Relaxed surfaces of Ag4HgGe2S7 (Cc)

Miller indices refer to the conventional cell with roughly a = 17.8 Å, b = 6.9 Å, c = 10.7 Å, beta = 93.1°. A slab's termination, or an adsorbate's site, needn't be the most stable one. Unless it was free, the lattice is the bulk crystal's, which may come from another functional.

A (11-1) slab (16 Ag, 8 Ge, 4 Hg and 28 S atoms), relaxed in r2SCAN+rVV10 with the first 22 atoms held:
56
Lattice="9.3982 0 0 -2.8304 12.1681 0 0 0 24.6827" pbc="T T F"
Ge 5.044 4.87 10.457
Hg -0.582 5.2 10.63
S 3.344 3.3 10.719
S 6.896 3.64 10.726
Ag 4.219 0.992 11.285
S -0.014 11.059 11.49
Ag 6.563 8.102 11.59
S 5.084 10.244 11.619
Hg -2.417 11.835 11.574
Ag 2.526 7.441 11.911
S 4.803 6.346 12.05
S 0.894 5.641 12.632
Ag 2.03 3.309 12.947
S 0.185 1.641 13.236
Ag 7.256 2.964 13.214
S 5.623 1.043 13.39
Ag 0.227 9.902 13.821
S -1.539 8.131 13.932
S 2.546 8.991 13.934
Ag 3.934 11.085 13.916
Ag 5.24 5.145 14.164
Ge -0.426 6.249 14.315
S 3.216 2.681 7.091
S -0.254 10.383 7.728
Ag 3.533 0.424 7.835
S 5.208 10.068 7.926
Ag -2.36 11.692 8.428
S 0.854 5.043 8.549
S 5.002 5.7 8.456
Ag 6.062 7.908 8.733
Ge 2.03 3.183 8.765
Ag 2.728 6.611 8.883
Ag 7.672 1.604 9.219
S 5.708 0.243 9.344
Ge 3.94 10.518 9.625
S 0.619 1.668 9.695
Ge 0.144 9.638 9.709
S -1.056 7.79 9.927
S 2.318 8.863 9.859
S 3.501 3.58 14.949
Ge 4.311 1.578 15.046
S 7.562 4.703 15.046
S -0.198 12.144 15.075
Ge 0.456 0.669 15.185
Hg 5.983 7.757 15.312
S 5.916 10.989 15.605
Ge 2.503 8.025 15.933
Ag 1.382 4.182 16.057
S 0.741 6.571 16.24
S 4.237 6.727 16.463
Ag 0.705 10.669 16.663
Ag 3.695 11.233 16.74
Hg 7.395 2.12 16.758
S 0.364 2.093 16.93
S 5.197 1.348 17.121
S 2.33 9.342 17.713

A (100) slab (16 Ag, 8 Ge, 4 Hg and 28 S atoms), relaxed in r2SCAN+rVV10 with the first 24 atoms held:
56
Lattice="6.7352 0 0 0 10.5219 0 0 0 30.7599" pbc="T T F"
S 2.31 0.164 11.915
S 4.426 5.425 11.915
Ge 1.212 1.993 12.349
Ge 5.523 7.254 12.349
S 5.882 1.544 12.903
S 0.853 6.805 12.903
Ag 4.898 3.679 13.659
Ag 1.837 8.94 13.659
S 2.238 3.258 13.888
S 4.497 8.519 13.888
Ag 0.677 5.135 14.794
Ag 6.058 10.396 14.794
Hg 2.269 1.949 15.99
S 5.264 4.579 15.966
Hg 4.466 7.21 15.99
S 1.471 9.84 15.966
S 4.62 1.109 16.683
S 2.116 6.37 16.683
Ge 5.595 2.961 17.424
Ge 1.141 8.222 17.424
S 0.975 2.664 18.038
S 5.76 7.925 18.038
Ag 2.226 4.867 18.683
Ag 4.51 10.128 18.683
S 1.573 3.72 6.876
S 5.162 8.981 6.876
S 1.161 0.537 7.935
Hg 4.941 0.541 7.91
Hg 1.794 5.802 7.91
S 5.575 5.798 7.935
Ge 2.005 2.399 8.573
Ge 4.731 7.66 8.573
S 4.218 2.421 9.146
S 2.517 7.682 9.146
Ag 5.735 4.504 10.009
Ag 1 9.765 10.009
S 1.193 3.415 10.525
S 5.542 8.676 10.525
Ag 4.618 0.585 10.924
Ag 2.117 5.846 10.924
S 4.576 3.846 19.322
S 2.159 9.107 19.322
Ag 0.991 0.788 19.734
Ag 5.744 6.049 19.734
S 5.394 0.571 20.766
S 1.342 5.832 20.766
Ge 4.434 2.476 21.235
Ge 2.301 7.737 21.235
S 2.249 2.299 21.509
S 4.487 7.56 21.509
Ag 0.629 4.064 22.315
Ag 6.107 9.325 22.315
Ag 2.019 0.2 22.517
Ag 4.716 5.461 22.517
S 5.226 3.252 23.157
S 1.509 8.513 23.157

A (110) slab (16 Ag, 8 Ge, 4 Hg and 28 S atoms), relaxed in r2SCAN+rVV10 with the first 20 atoms held:
56
Lattice="9.3982 0 0 -0.417 10.5137 0 0 0 26.6424" pbc="T T F"
Ag 4.939 4.643 11.068
Ag 8.976 5.375 11.135
S 5.509 10.212 11.626
Ag 7.653 1.514 11.811
S 0.573 0.706 12.297
S 7.497 7.194 12.267
Ge 1.987 2.381 12.511
S 2.4 7.959 12.577
Hg -0.003 8.579 13.05
S 0.874 4.19 13.155
Ag 3.802 9.863 13.487
S 4.959 4.925 13.601
Ag 2.64 5.764 13.975
S 3.344 1.618 14.195
S 6.896 1.905 14.376
Ag 6.348 6.727 14.668
Ge 5.044 3.098 14.782
Hg 8.816 3.291 15.101
S 5.206 8.819 15.315
S -0.232 9.411 15.493
S 7.31 4.909 6.994
S 5.493 1.912 7.702
S 9.095 1.904 7.836
Ag 6.326 10.45 8.13
Ge 7.229 3.132 8.322
Ag 5.689 5.98 8.332
Ag 8.718 6.352 8.43
S 7.65 8.684 9.012
S 2.185 9.558 9.091
Hg 1.38 2.72 9.238
S 1.472 5.967 9.568
Ag 4.484 0.609 9.728
Ag -0.114 10.428 9.879
S 4.638 7.002 10.186
Ge 2.425 7.801 10.319
S 7.226 3.621 10.505
S 3.261 2.778 10.72
Ge 6.359 8.401 10.785
S 8.386 5.924 15.846
Ag 2.093 0.426 16.132
Ag 6.911 10.477 16.185
S 2.32 6.877 16.267
Ge 0.201 7.59 16.681
S 4.758 3.459 16.935
Ag 2.465 4.504 16.897
S 0.869 2.612 17.093
Ge 3.95 8.344 17.067
Ag 6.614 5.03 17.501
Ag 5.164 1.128 17.797
S 2.957 9.996 18.061
Ge 8.498 2.658 18.447
S 7.514 0.765 18.579
S 4.892 6.98 18.589
Hg 7.101 7.758 18.698
S 0.013 8.104 18.811
S 8.062 4.367 19.548

A (010) slab (32 Ag, 16 Ge, 8 Hg and 56 S atoms), relaxed in r2SCAN+rVV10 with the first 56 atoms held:
112
Lattice="10.5219 0 0 0.7449 17.5324 0 0 0 29.122" pbc="T T F"
Ag 1.582 1.098 11.347
S 6.316 7.557 11.406
Ag 4.816 3.78 11.581
S 4.897 15.606 11.625
S 7.264 0.869 11.747
Ge 7.934 6.1 11.737
Ge 3.64 11.174 11.665
S 2.229 13.025 11.748
Ag 6.4 13.607 11.735
S 10.358 2.843 11.819
Hg 9.318 16.3 11.779
S 2.969 5.485 11.902
S 9.351 10.62 12.024
Ag 0.499 8.73 12.2
Ag 5.76 8.73 13.554
S 4.09 10.62 13.731
S 5.097 2.843 13.935
S 8.23 5.485 13.853
S 2.003 0.869 14.007
Ge 2.673 6.1 14.018
S 7.49 13.025 14.007
Ag 1.139 13.607 14.019
Hg 4.057 16.3 13.976
Ge 8.901 11.174 14.09
S 10.158 15.606 14.129
Ag 10.077 3.78 14.173
S 1.055 7.557 14.349
Ag 6.843 1.098 14.408
Ag 1.954 9.864 14.714
S 6.688 16.323 14.773
Ag 5.188 12.546 14.949
Ge 3.268 2.408 15.032
S 4.524 6.84 14.993
S 1.856 4.259 15.115
Ag 6.027 4.84 15.103
Hg 8.945 7.534 15.146
S 7.637 9.636 15.115
Ge 8.306 14.866 15.104
S 10.731 11.609 15.187
S 3.341 14.251 15.269
S 8.978 1.854 15.391
Ag 0.871 17.496 15.568
Ag 6.132 17.496 16.922
S 3.717 1.854 17.098
S 8.602 14.251 17.22
Hg 3.684 7.534 17.343
S 5.47 11.609 17.303
S 7.117 4.259 17.374
Ag 0.766 4.84 17.387
S 2.376 9.636 17.375
Ge 3.045 14.866 17.385
Ge 8.529 2.408 17.457
S 9.785 6.84 17.497
Ag 10.449 12.546 17.541
S 1.427 16.323 17.716
Ag 7.215 9.864 17.775
S 4.714 3.161 6.986
S 7.459 13.307 6.995
S 9.963 15.899 7.031
S 2.092 0.474 7.336
Ag 1.266 14.713 7.843
Ag 6.625 2.016 7.948
Hg 4.586 16.242 7.897
S 6.919 16.837 8.01
Ge 3.474 1.941 8.146
Ge 8.265 14.974 8.066
S 8.963 2.034 8.632
Ag 5.783 12.838 8.589
S 3.422 14.114 8.616
Ag 11.121 17.489 8.763
Ag 5.368 0.026 10.308
S 3.64 1.945 10.311
S 8.562 14.381 10.31
S 7.089 4.302 10.627
S 2.396 9.662 10.586
S 5.511 11.546 10.599
Ge 8.498 2.481 10.701
S 9.636 7.006 10.726
Ge 3.028 14.872 10.691
S 1.433 16.353 10.949
Ag 10.304 12.809 11.115
Hg 3.742 7.777 11.254
Ag 7.175 9.851 11.283
Ag 0.519 5.137 11.354
Ag 1.542 1.085 17.839
Ag 6.153 13.903 17.768
Hg 9.375 16.543 17.868
Ag 4.671 4.042 18.007
S 6.322 7.586 18.173
Ge 7.917 6.106 18.431
Ge 3.61 11.247 18.421
S 4.747 15.772 18.396
S 7.285 0.896 18.536
S 10.4 2.78 18.523
S 2.2 13.068 18.495
S 2.929 5.615 18.812
Ag 0.479 8.793 18.814
S 9.274 10.711 18.811
Ag 5.488 8.723 20.359
Ag 10.672 4.072 20.533
S 8.311 5.348 20.506
S 4.075 10.8 20.49
Ge 9.107 10.707 20.975
Ge 2.631 6.208 21.056
S 1.286 8.071 21.112
Hg 9.475 7.476 21.225
Ag 1.737 10.782 21.174
Ag 6.155 5.947 21.279
S 7.725 9.24 21.786
S 1.825 4.541 22.127
S 4.329 7.133 22.091
S 10.347 11.927 22.136

A (010) slab (48 Ag, 24 Ge, 12 Hg and 84 S atoms), relaxed in r2SCAN+rVV10 with the first 56 atoms held:
168
Lattice="10.5219 0 0 0.7449 17.5324 0 0 0 35.8572" pbc="T T F"
Ag 1.954 9.864 14.714
S 6.688 16.323 14.773
Ag 5.188 12.546 14.949
Ge 3.268 2.408 15.032
S 4.524 6.84 14.993
S 1.856 4.259 15.115
Ag 6.027 4.84 15.103
Hg 8.945 7.534 15.146
S 7.637 9.636 15.115
Ge 8.306 14.866 15.104
S 10.731 11.609 15.187
S 3.341 14.251 15.269
S 8.978 1.854 15.391
Ag 0.871 17.496 15.568
Ag 6.132 17.496 16.922
S 3.717 1.854 17.098
S 8.602 14.251 17.22
Hg 3.684 7.534 17.343
S 5.47 11.609 17.303
S 7.117 4.259 17.374
Ag 0.766 4.84 17.387
S 2.376 9.636 17.375
Ge 3.045 14.866 17.385
Ge 8.529 2.408 17.457
S 9.785 6.84 17.497
Ag 10.449 12.546 17.541
S 1.427 16.323 17.716
Ag 7.215 9.864 17.775
Ag 1.582 1.098 18.082
S 6.316 7.557 18.141
Ag 4.816 3.78 18.317
Ge 3.64 11.174 18.4
S 4.897 15.606 18.36
S 7.264 0.869 18.482
Ge 7.934 6.1 18.472
S 2.229 13.025 18.483
Ag 6.4 13.607 18.47
Hg 9.318 16.3 18.514
S 10.358 2.843 18.554
S 2.969 5.485 18.637
S 9.351 10.62 18.759
Ag 0.499 8.73 18.935
Ag 5.76 8.73 20.29
S 4.09 10.62 20.466
S 8.23 5.485 20.588
S 2.003 0.869 20.742
S 5.097 2.843 20.67
S 7.49 13.025 20.742
Hg 4.057 16.3 20.711
Ge 2.673 6.1 20.753
Ge 8.901 11.174 20.825
Ag 1.139 13.607 20.754
Ag 10.077 3.78 20.908
S 10.158 15.606 20.864
Ag 6.843 1.098 21.143
S 1.055 7.557 21.084
S 7.375 13.417 6.92
S 4.824 3.098 6.99
S 10.075 15.885 7.009
S 2.245 0.382 7.412
Ag 1.352 14.705 7.913
Ag 6.754 2.017 7.966
Ge 8.336 15.002 7.992
Hg 4.738 16.106 8.007
Ge 3.585 1.902 8.178
S 7.018 16.864 8.173
S 9.099 1.961 8.633
Ag 6.022 12.698 8.709
S 3.492 14.051 8.707
Ag 11.255 17.417 8.851
S 8.778 14.305 10.208
S 3.648 2.063 10.345
Ag 5.435 0.224 10.449
S 7.274 4.351 10.51
S 2.416 9.88 10.486
Ge 8.676 2.549 10.673
S 9.774 6.999 10.656
S 5.664 11.57 10.769
Ge 3.146 14.885 10.766
S 1.47 16.254 11.055
Ag 1.616 0.987 11.245
Hg 3.167 7.783 11.246
Ag 10.538 12.858 11.23
Ag 0.626 5.12 11.338
S 6.231 7.492 11.327
Ag 7.267 9.687 11.327
Hg 9.052 16.386 11.409
Ag 5.09 3.801 11.532
Ge 8.002 6.195 11.65
Ag 6.652 13.761 11.57
Ge 3.717 11.228 11.707
S 5.012 15.673 11.668
S 10.513 2.829 11.83
S 7.423 1.05 11.865
S 3.097 5.497 11.937
S 2.38 13.088 11.943
S 9.381 10.738 11.996
Ag 0.377 8.735 12.199
Ag 5.742 8.621 13.534
S 4.11 10.56 13.75
S 8.207 5.542 13.811
S 5.081 2.864 13.91
S 2.012 0.871 13.999
S 7.467 13.04 13.992
S 10.051 15.673 14.026
Ag 10.004 3.802 14.127
Ge 2.675 6.079 14.078
Ge 8.884 11.203 14.097
Hg 4.1 16.336 14.054
Ag 1.034 13.737 14.19
S 1.071 7.562 14.334
Ag 6.802 1.117 14.479
Ag 1.913 9.883 21.378
S 6.705 16.329 21.523
Ag 5.922 4.971 21.667
Ag 5.116 12.568 21.73
Ge 3.251 2.437 21.76
S 4.417 6.907 21.831
Hg 8.989 7.57 21.803
Ge 8.309 14.845 21.779
S 1.834 4.274 21.865
S 7.645 9.638 21.858
S 10.715 11.63 21.948
S 3.319 14.308 22.046
S 8.998 1.793 22.107
Ag 0.853 17.387 22.323
Ag 6.01 17.502 23.659
S 3.748 1.972 23.861
S 7.269 4.322 23.914
S 8.73 14.263 23.92
S 2.535 9.816 23.992
S 5.624 11.595 24.028
Ge 8.605 2.462 24.15
S 9.9 6.907 24.189
Ge 3.113 14.961 24.208
Ag 1.018 4.995 24.287
Ag 10.723 12.568 24.325
Hg 3.419 7.62 24.448
Ag 1.634 0.921 24.53
Ag 6.259 13.887 24.519
S 1.342 16.258 24.53
Ag 4.904 4.092 24.627
Ag 7.249 9.753 24.612
Hg 8.8 16.549 24.611
S 6.358 7.488 24.802
S 10.552 2.804 25.088
Ge 8.034 6.119 25.091
Ge 3.788 11.315 25.184
S 4.886 15.766 25.201
S 2.385 13.117 25.347
S 7.305 1.114 25.372
Ag 0.547 8.99 25.408
S 9.281 10.829 25.512
S 3.145 5.539 25.65
Ag 5.621 8.651 27.006
Ag 0.388 3.931 27.148
S 8.381 5.284 27.15
S 4.211 10.727 27.224
S 1.384 8.098 27.685
Ge 9.218 10.668 27.679
Hg 9.626 7.34 27.85
Ag 6.241 5.939 27.944
Ge 2.703 6.236 27.865
Ag 1.866 10.783 27.891
S 7.878 9.148 28.445
S 4.442 7.119 28.848
S 1.742 4.651 28.937
S 10.457 11.865 28.868

A (111) slab (24 Ag, 12 Ge, 6 Hg and 42 S atoms), relaxed in r2SCAN+rVV10 with the first 38 atoms held:
84
Lattice="9.3982 0 0 1.9964 12.3324 0 0 0 30.1989" pbc="T T F"
Hg 2.41 9.363 11.529
S 3.307 2.213 11.934
Ag 8.761 6.945 11.977
Ag 7.653 0.629 12.221
S 2.57 12.018 12.227
S 7.216 3.059 12.279
S 1.419 5.645 12.565
Ag 6.215 10.244 12.56
Ag 4.939 3.699 13.177
Ge 1.987 1.018 13.265
S 4.739 6.21 13.444
Ag 8.976 4.295 13.608
S 7.619 8.414 13.601
Ge 2.596 6.654 14.13
S 2.182 8.833 14.055
S 5.34 11.835 14.325
S 8.893 11.99 14.628
S 0.874 2.245 14.742
Ge 6.38 7.103 14.834
Ag 9.253 9.478 15.21
Ag 4.027 9.877 15.388
S 4.959 2.651 15.501
S 7.497 5.283 15.51
Ge 5.044 0.477 15.585
Hg 8.816 0.481 15.958
Ag 2.64 3.182 16.25
S 2.4 5.783 16.166
S 5.509 8.206 16.497
Hg 9.395 6.075 16.889
Ag 6.348 3.657 17.337
S 2.89 11.257 17.294
S 9.555 8.73 17.587
Ag 7.236 9.673 17.581
S 6.799 12.104 17.639
S 8.404 2.357 17.925
Ag 3.802 6.957 17.92
Ag 2.526 0.412 18.537
Ge 10.969 10.063 18.625
S 4.193 8.475 7.339
Ge 4.632 4.891 7.929
S 7.183 9.445 8.118
S 10.088 11.463 8.084
Ag 6.049 7.045 8.306
Ag 6.675 1.029 8.374
S 4.563 12.079 8.485
Ag 2.296 7.774 8.726
Ge 5.047 9.98 8.737
S 9.122 2.869 9.144
S 5.493 2.954 9.154
S 3.039 5.379 9.442
Ge 8.788 10.332 9.426
Ag 0.319 0.163 9.743
S 7.328 5.935 10.089
Ag 4.199 0.519 10.152
Ge 7.348 3.724 10.193
S 9.885 8.522 10.197
Hg 1.647 3.422 10.526
S 4.815 9.101 10.838
Ag 4.861 6.455 10.861
S 7.987 11.457 11.144
S 2.473 2.913 18.811
Ag 6.383 1.185 19.01
S 5.19 5.186 18.98
Ge 9.713 3.357 19.399
S 9.206 5.517 19.411
S 2.887 8.567 19.759
S 6.472 8.97 20.013
S 9.607 11.206 20.018
Ge 4.081 3.847 20.32
Ag 6.469 6.486 20.613
Ag 1.635 6.571 20.778
Ag 9.316 0.234 21.025
S 4.232 11.706 20.992
Ag 4.211 0.612 21.113
S 5.649 2.463 21.109
Ge 4.617 9.533 21.102
Hg 8.815 9.199 21.243
S 9.548 2.606 21.509
S 2.918 4.664 21.978
Hg 8.024 4.334 22.129
Ag 4.023 6.679 22.465
S 9.216 7.474 22.872
S 7.391 6.468 22.993
S 4.468 8.882 23.138

A (30-2) slab (72 Ag, 36 Ge, 18 Hg and 126 S atoms), relaxed in r2SCAN+rVV10 with the first 84 atoms held:
252
Lattice="6.7352 0 0 0 46.1964 0 0 0 30.8469" pbc="T T F"
S 2.238 2.463 13.19
S 4.497 25.561 13.19
Ge 2.155 0.139 13.324
S 2.238 9.631 13.288
Ag 2.072 13.434 13.252
Ag 2.69 20.002 13.306
S 2.514 22.524 13.343
Ge 4.58 23.237 13.324
S 4.497 32.729 13.288
Ag 4.663 36.533 13.252
Ag 4.045 43.1 13.306
S 4.221 45.622 13.343
Ge 4.508 16.59 13.369
Ge 2.227 39.688 13.369
S 4.62 6.11 13.478
Ag 4.898 10.079 13.459
S 2.392 15.931 13.544
S 2.116 29.209 13.478
Ag 1.837 33.177 13.459
S 4.343 39.029 13.544
Ag 4.51 3.614 13.639
S 4.426 12.54 13.649
S 4.839 18.75 13.648
Ag 2.226 26.712 13.639
S 2.31 35.638 13.649
S 1.896 41.848 13.648
Hg 2.269 7.184 13.664
Hg 4.466 30.282 13.664
Ag 1.296 3.598 15.248
S 5.605 15.724 15.187
Ag 5.439 26.696 15.248
S 1.13 38.823 15.187
Ag 0.677 10.166 15.303
S 0.853 12.687 15.34
Ge 5.523 13.401 15.32
S 5.605 22.893 15.285
Ag 6.058 33.264 15.303
S 5.882 35.786 15.34
Ge 1.212 36.499 15.32
S 1.13 45.991 15.285
Ge 5.595 6.754 15.365
Ge 1.141 29.852 15.365
Ag 5.205 0.242 15.456
S 0.975 6.094 15.54
S 1.252 19.372 15.474
Ag 1.53 23.341 15.456
S 5.76 29.193 15.54
S 5.483 42.47 15.474
S 5.677 2.703 15.645
S 5.264 8.914 15.644
Ag 1.142 16.876 15.635
S 1.058 25.801 15.645
S 1.471 32.012 15.644
Ag 5.593 39.974 15.635
Hg 5.637 20.445 15.66
Hg 1.099 43.544 15.66
S 4.497 5.888 17.183
Ag 4.663 16.86 17.245
S 2.238 28.986 17.183
Ag 2.072 39.958 17.245
Ag 2.69 0.329 17.299
S 2.514 2.851 17.336
Ge 4.58 3.564 17.317
S 4.497 13.056 17.282
Ag 4.045 23.427 17.299
S 4.221 25.949 17.336
Ge 2.155 26.662 17.317
S 2.238 36.155 17.282
Ge 2.227 20.015 17.362
Ge 4.508 43.114 17.362
S 2.116 9.536 17.471
Ag 1.837 13.504 17.453
S 4.343 19.356 17.537
S 4.62 32.634 17.471
Ag 4.898 36.602 17.453
S 2.392 42.454 17.537
Ag 2.226 7.039 17.632
S 2.31 15.965 17.642
S 1.896 22.175 17.641
Ag 4.51 30.137 17.632
S 4.426 39.063 17.642
S 4.839 45.273 17.641
Hg 4.466 10.609 17.657
Hg 2.269 33.707 17.657
S 5.464 15.832 6.495
S 1.271 38.93 6.495
S 5.514 8.833 7.118
S 1.221 31.932 7.118
S 0.784 5.706 7.185
S 5.951 28.804 7.185
S 5.834 22.67 7.297
S 0.901 45.768 7.297
S 5.049 2.089 7.453
S 1.06 12.64 7.505
S 1.686 25.187 7.453
S 5.675 35.738 7.505
S 0.878 19 7.647
S 5.858 42.098 7.647
Hg 5.224 13.917 7.82
Hg 1.511 37.015 7.82
Ag 0.34 3.415 7.981
Ge 5.93 6.924 7.952
Ag 0.582 10.31 7.978
Ag 0.524 16.492 8.032
Ag 6.396 26.513 7.981
Ge 0.805 30.022 7.952
Ag 6.154 33.408 7.978
Ag 6.211 39.59 8.032
Ge 5.804 0.2 8.161
Ag 5.587 20.417 8.234
Ge 0.931 23.299 8.161
Ag 1.148 43.515 8.234
Ag 4.038 16.633 8.315
Ag 2.698 39.731 8.315
Ag 4.615 9.961 9.205
Ag 2.12 33.059 9.205
Ag 1.686 6.754 9.293
Ge 2.084 13.191 9.323
S 2.35 22.057 9.298
Ag 5.049 29.852 9.293
Ge 4.651 36.289 9.323
S 4.386 45.155 9.298
S 4.425 6.166 9.37
S 4.055 18.91 9.361
Ge 1.982 19.605 9.369
S 2.31 29.264 9.37
S 2.68 42.008 9.361
Ge 4.753 42.703 9.369
Hg 4.437 3.677 9.537
S 4.229 12.455 9.472
Hg 2.299 26.775 9.537
S 2.507 35.553 9.472
S 2.111 2.543 9.564
S 2.218 9.173 9.592
S 2.143 15.425 9.572
Ag 4.766 23.046 9.596
S 4.624 25.641 9.564
S 4.517 32.272 9.592
S 4.592 38.523 9.572
Ag 1.969 46.144 9.596
Ag 5.453 0.207 11.222
S 1.075 12.344 11.225
Ag 1.282 23.305 11.222
S 5.66 35.442 11.225
S 5.856 9.275 11.341
Ge 1.188 10.015 11.339
S 0.879 32.373 11.341
Ge 5.547 33.113 11.339
Ge 1.135 3.325 11.399
Ag 6.08 6.774 11.429
S 5.37 15.968 11.429
S 1.095 19.322 11.382
Ag 5.248 19.762 11.357
Ge 5.6 26.423 11.399
Ag 0.655 29.873 11.429
S 1.365 39.066 11.429
S 5.641 42.42 11.382
Ag 1.487 42.861 11.357
S 5.738 2.688 11.523
S 1.506 5.494 11.537
Ag 5.43 13.463 11.546
S 0.997 25.787 11.523
S 5.229 28.592 11.537
Ag 1.306 36.561 11.546
Hg 1.033 16.756 11.567
Hg 5.702 39.854 11.567
S 5.726 22.269 11.734
S 1.009 45.367 11.734
Ag 5.537 7.157 19.14
Ag 1.198 30.255 19.14
Ag 6.09 13.586 19.206
S 1.166 19.126 19.219
Ag 0.645 36.684 19.206
S 5.569 42.224 19.219
S 5.65 3.203 19.25
S 5.869 16.114 19.346
Ge 1.212 16.798 19.317
S 1.085 26.301 19.25
S 0.866 39.212 19.346
Ge 5.523 39.896 19.317
Ge 1.136 10.194 19.358
S 5.481 22.711 19.384
Ge 5.599 33.293 19.358
S 1.254 45.809 19.384
Ag 1.615 3.687 19.527
Ag 5.12 26.785 19.527
S 5.742 9.624 19.579
S 1.499 12.365 19.608
S 0.993 32.722 19.579
S 5.236 35.463 19.608
S 1.079 6.134 19.709
Ag 5.547 20.226 19.657
S 5.656 29.232 19.709
Ag 1.188 43.324 19.657
Hg 5.65 0.773 19.751
Hg 1.085 23.871 19.751
Ge 2.321 0.236 21.237
S 4.295 6.344 21.19
S 2.237 9.398 21.187
Ge 4.414 23.334 21.237
S 2.44 29.442 21.19
S 4.498 32.496 21.187
S 2.175 16.35 21.298
S 4.56 39.448 21.298
Ag 4.356 3.76 21.425
Ge 2.218 7.033 21.352
S 4.656 12.891 21.376
Ag 2.055 20.253 21.361
Ag 2.38 26.858 21.425
Ge 4.517 30.131 21.352
S 2.079 35.989 21.376
Ag 4.68 43.351 21.361
Ag 4.713 16.682 21.475
Ag 2.022 39.781 21.475
S 2.133 2.388 21.597
S 2.318 22.731 21.583
S 4.603 25.486 21.597
S 4.417 45.829 21.583
Hg 2.298 13.851 21.725
S 4.393 19.226 21.664
Hg 4.437 36.949 21.725
S 2.342 42.324 21.664
Ag 4.402 10.486 22.17
Ag 2.333 33.584 22.17
Ge 5.916 20.423 22.598
Ge 0.82 43.521 22.598
Ag 0.006 2.536 22.65
Ag 6.729 25.635 22.65
Ag 0.497 9.828 22.884
Ge 5.911 13.783 22.914
Ag 0.4 17.122 22.945
Ag 6.238 32.927 22.884
Ge 0.824 36.881 22.914
Ag 6.335 40.221 22.945
Ag 4.981 7.802 22.978
S 5.643 22.546 22.998
Ag 1.754 30.9 22.978
S 1.092 45.644 22.998
S 1.658 6.846 23.476
S 0.936 12.727 23.501
S 0.851 19.506 23.534
S 5.078 29.944 23.476
S 5.799 35.826 23.501
S 5.884 42.604 23.534
Hg 6.564 5.345 23.598
Hg 0.171 28.443 23.598
S 5.3 15.64 23.76
S 1.435 38.738 23.76
S 5.024 3.601 23.885
S 1.711 26.699 23.885
S 5.314 9.713 24.313
S 1.422 32.811 24.313
